Relaxed crystal structures

BiCo2F9 (C2), relaxed in r2SCAN+U:
{"group": "C2", "cell": {"a": 9.115, "b": 4.934, "c": 7.329, "beta": 90.97}, "sites": [["Bi", "2a", 0, 0, 0], ["Co", "4c", 0.1641, 0.4898, 0.647], ["F", "2b", 0, 0.3636, 0.5], ["F", "4c", 0.0237, 0.6461, 0.8139], ["F", "4c", 0.1609, 0.1801, 0.7919], ["F", "4c", 0.1834, 0.1271, 0.1895], ["F", "4c", 0.189, 0.7897, 0.5007]]}

CoHfF6 (R-3), relaxed in r2SCAN+U:
{"group": "R-3", "cell": {"a": 5.443, "c": 13.875}, "sites": [["Co", "3a", 0, 0, 0], ["Hf", "3b", 0, 0, 0.5], ["F", "18f", 0.0738, 0.3374, 0.0835]]}

CoNbF6 (P-1), relaxed in r2SCAN+U:
{"group": "P-1", "cell": {"a": 5.164, "b": 5.233, "c": 5.451, "alpha": 63.24, "beta": 63.84, "gamma": 61.28}, "sites": [["Co", "1a", 0, 0, 0], ["Nb", "1h", 0.5, 0.5, 0.5], ["F", "2i", 0.1471, 0.3685, 0.7442], ["F", "2i", 0.2523, 0.8779, 0.2571], ["F", "2i", 0.3651, 0.7382, 0.7629]]}

CoHfF6 (P21/c), relaxed in r2SCAN+U:
{"group": "P2_1/n", "cell": {"a": 5.508, "b": 5.601, "c": 7.859, "beta": 90.03}, "sites": [["Co", "2c", 0, 0.5, 0], ["Hf", "2b", 0.5, 0, 0], ["F", "4e", 0.0835, 0.4911, 0.2522], ["F", "4e", 0.7048, 0.2898, 0.0393], ["F", "4e", 0.7113, 0.2916, 0.4561]]}

LuCoF6 (P-1), relaxed in r2SCAN+U:
{"group": "P-1", "cell": {"a": 5.266, "b": 5.294, "c": 5.608, "alpha": 62.41, "beta": 62.3, "gamma": 60.73}, "sites": [["Lu", "1a", 0, 0, 0], ["Co", "1h", 0.5, 0.5, 0.5], ["F", "2i", 0.149, 0.7336, 0.7387], ["F", "2i", 0.2694, 0.6257, 0.2608], ["F", "2i", 0.3797, 0.1536, 0.7352]]}

CoHfF6 (P-1), relaxed in r2SCAN+U:
{"group": "P-1", "cell": {"a": 5.451, "b": 5.639, "c": 12.298, "alpha": 101.97, "beta": 102.1, "gamma": 90.05}, "sites": [["Co", "1a", 0, 0, 0], ["Hf", "1e", 0.5, 0.5, 0], ["Co", "2i", 0.6642, 0.6578, 0.3332], ["Hf", "2i", 0.1645, 0.1582, 0.3337], ["F", "2i", 0.7184, 0.8014, 0.0285], ["F", "2i", 0.8046, 0.3057, 0.0301], ["F", "2i", 0.1694, 0.0687, 0.1679], ["F", "2i", 0.4914, 0.5643, 0.1655], ["F", "2i", 0.8571, 0.9409, 0.3059], ["F", "2i", 0.9473, 0.4345, 0.3058], ["F", "2i", 0.4723, 0.375, 0.3613], ["F", "2i", 0.3813, 0.8811, 0.3613], ["F", "2i", 0.1613, 0.2482, 0.4995]]}

CoHfF6 (P-1), relaxed in r2SCAN+U:
{"group": "P-1", "cell": {"a": 4.885, "b": 4.891, "c": 7.496, "alpha": 89.24, "beta": 89.99, "gamma": 89.97}, "sites": [["Co", "1a", 0, 0, 0], ["Co", "1b", 0, 0, 0.5], ["Hf", "2i", 0.497, 0.4989, 0.2501], ["F", "2i", 0.1894, 0.2569, 0.1738], ["F", "2i", 0.2083, 0.248, 0.8332], ["F", "2i", 0.243, 0.7967, 0.3255], ["F", "2i", 0.2632, 0.8071, 0.666], ["F", "2i", 0.302, 0.3391, 0.5038], ["F", "2i", 0.3376, 0.697, 0.9958]]}
